Relaxed crystal structures

PaC2 (I4/mmm), relaxed in r2SCAN+rVV10:
{"group": "I4/mmm", "cell": {"a": 3.61, "c": 6.089}, "sites": [["Pa", "2a", 0, 0, 0], ["C", "4e", 0, 0, 0.3882]]}

MgC2 (Pmn21), no spin, relaxed in r2SCAN+rVV10:
{"group": "Pmn2_1", "cell": {"a": 4.933, "b": 3.931, "c": 3.922}, "sites": [["Mg", "2a", 0, 0.2102, 0], ["C", "2a", 0, 0.6505, 0.3336], ["C", "2a", 0, 0.8757, 0.5573]]}

AcC2 (I4/mmm), relaxed in r2SCAN+rVV10:
{"group": "I4/mmm", "cell": {"a": 4.079, "c": 6.787}, "sites": [["Ac", "2a", 0, 0, 0], ["C", "4e", 0, 0, 0.405]]}

CeC2 (I4/mmm), relaxed in r2SCAN+rVV10:
{"group": "I4/mmm", "cell": {"a": 3.788, "c": 6.368}, "sites": [["Ce", "2a", 0, 0, 0], ["C", "4e", 0, 0, 0.3978]]}

ThC2 (I4/mmm), relaxed in r2SCAN+rVV10:
{"group": "I4/mmm", "cell": {"a": 3.796, "c": 6.367}, "sites": [["Th", "2a", 0, 0, 0], ["C", "4e", 0, 0, 0.396]]}
